Relaxed point defects in BaMg8Al4 (I4/mmm)

Each is one defect in a periodic cell, named by the atoms that it adds and removes. Nearby atoms may have rearranged, and its site needn't be the most stable one. Unless it was free, the lattice is the bulk crystal's, which may come from another functional.

One interstitial Ne atom (Al20Ba5Mg40Ne), relaxed in r2SCAN with the lattice free:
66
Lattice="0 -10.1261 0 -5.0631 5.0631 14.3823 -20.2523 0 28.7647" pbc="T T T"
Mg -1.478 -5.061 2.874
Al -2.529 -7.592 4.291
Al -2.529 -2.53 4.291
Mg -2.8 -5.061 5.742
Mg -3.58 0.002 5.683
Mg -5.061 -8.575 8.621
Ba -5.061 -5.061 8.621
Mg -5.061 -1.547 8.621
Mg -7.322 -5.061 11.501
Mg -5.061 -2.8 11.501
Mg -5.061 2.804 11.501
Mg -6.541 0.002 11.56
Al -7.592 -7.592 12.952
Al -7.592 -2.53 12.952
Mg -10.124 -7.873 14.398
Mg -8.643 -5.061 14.369
Ba -5.061 -5.061 14.372
Mg -10.124 -2.249 14.398
Mg -5.061 -1.479 14.369
Mg -7.872 0.002 14.398
Mg -5.061 1.483 14.369
Al -7.592 -2.529 15.813
Al -7.592 2.534 15.813
Mg -7.312 -5.061 17.227
Mg -10.124 -6.542 17.256
Mg -10.124 -3.58 17.256
Ba -10.124 0.002 17.253
Al -12.655 -7.593 18.673
Al -12.655 -2.529 18.673
Mg -11.604 -5.061 20.066
Mg -10.124 -2.259 20.124
Mg -12.385 0.002 20.124
Mg -10.124 2.263 20.124
Al -12.673 -7.575 21.558
Al -12.673 -2.547 21.558
Mg -15.187 -7.643 23.004
Ne -15.187 -5.061 23.004
Mg -12.605 -5.061 23.004
Mg -15.187 -2.479 23.004
Mg -13.638 0.002 23.004
Al -12.673 -2.547 24.45
Al -12.673 2.551 24.45
Ba -15.187 -5.061 25.949
Mg -15.187 -1.479 25.942
Mg -17.989 0.002 25.884
Mg -15.187 1.483 25.942
Al -17.718 -7.593 27.334
Al -17.718 -2.529 27.334
Mg -17.438 -5.061 28.78
Mg -16.667 0.002 28.751
Al -17.718 -2.529 30.195
Al -17.718 2.534 30.195
Mg -20.25 -7.873 31.61
Mg -18.769 -5.061 31.639
Mg -20.25 -2.249 31.61
Mg -17.998 0.002 31.61
Mg -20.25 -3.58 34.448
Ba -20.25 0.002 34.44
Mg -20.25 3.584 34.448
Al -22.764 -2.512 35.94
Al -22.764 2.516 35.94
Mg -21.799 -5.061 37.386
Mg -22.832 0.002 37.386
Al -22.764 -2.512 38.832
Al -22.764 2.516 38.832
Mg -23.832 0.002 40.324
